Relaxed crystal structures

Cs4Sn2(O2)F10 (C2/m), relaxed in r2SCAN+rVV10:
{"group": "C2/m", "cell": {"a": 19.419, "b": 6.277, "c": 6.835, "beta": 110.18}, "sites": [["Cs", "2a", 0, 0, 0], ["Cs", "2d", 0, 0.5, 0.5], ["Cs", "4i", 0.2437, 0, 0.2538], ["Sn", "4i", 0.1292, 0, 0.6384], ["O", "4i", 0.0218, 0, 0.6104], ["F", "4i", 0.2358, 0, 0.6968], ["F", "8j", 0.1174, 0.22, 0.4201], ["F", "8j", 0.1419, 0.2233, 0.8545]]}

Rb2SnOF4 (P4/mmm), relaxed in r2SCAN+rVV10:
{"group": "P4/mmm", "cell": {"a": 6.248, "c": 3.914}, "sites": [["Sn", "1a", 0, 0, 0], ["O", "1b", 0, 0, 0.5], ["F", "4j", 0.2286, 0.2286, 0], ["Rb", "2e", 0, 0.5, 0.5]]}

TiSnF6 (P-1), relaxed in r2SCAN+rVV10:
{"group": "P-1", "cell": {"a": 5.053, "b": 5.865, "c": 7.783, "alpha": 88.96, "beta": 105.55, "gamma": 92.35}, "sites": [["Ti", "2i", 0.1306, 0.2802, 0.279], ["Sn", "2i", 0.3756, 0.2127, 0.795], ["F", "2i", 0.1414, 0.8826, 0.6453], ["F", "2i", -0.0841, 0.2742, 0.0525], ["F", "2i", 0.01, 0.5621, 0.3233], ["F", "2i", 0.28, 0.9979, 0.2476], ["F", "2i", 0.362, 0.2727, 0.5233], ["F", "2i", 0.5755, 0.5693, 0.7914]]}

PbSnF8 (Cmmm), relaxed in r2SCAN+rVV10:
{"group": "Cmmm", "cell": {"a": 5.921, "b": 7.696, "c": 5.878}, "sites": [["Sn", "2a", 0, 0, 0], ["Pb", "2c", 0.5, 0, 0.5], ["F", "8o", 0.2406, 0, 0.2436], ["F", "4i", 0, 0.2468, 0], ["F", "4j", 0, 0.2453, 0.5]]}

SnNOF5 (Cc), relaxed in r2SCAN+rVV10:
{"group": "Cc", "cell": {"a": 8.453, "b": 7.148, "c": 8.009, "beta": 105.7}, "sites": [["Sn", "4a", 0, -0.0026, 0], ["F", "4a", -0.0036, 0.9358, 0.2497], ["F", "4a", 0.0541, 0.2577, 0.0629], ["F", "4a", 0.9426, 0.7362, 0.9491], ["F", "4a", 0.2288, 0.9347, 0.0514], ["F", "4a", 0.7669, 0.0573, 0.9374], ["N", "4a", 0.0681, 0.5366, 0.2104], ["O", "4a", 0.9671, 0.5411, 0.2673]]}

TlSnF7 (P21), relaxed in r2SCAN+rVV10:
{"group": "P2_1", "cell": {"a": 5.773, "b": 5.47, "c": 8.022, "beta": 101.69}, "sites": [["Tl", "2a", 0.3367, 0.25, 0.3147], ["Sn", "2a", 0.1919, 0.2621, 0.774], ["F", "2a", 0.3473, 0.5836, 0.7693], ["F", "2a", 0.9061, 0.4523, 0.791], ["F", "2a", -0.0049, 0.9668, 0.7785], ["F", "2a", 0.4903, 0.0855, 0.7832], ["F", "2a", 0.106, 0.2541, 0.5237], ["F", "2a", 0.2695, 0.2568, 0.0227], ["F", "2a", 0.4366, 0.9084, 0.4718]]}
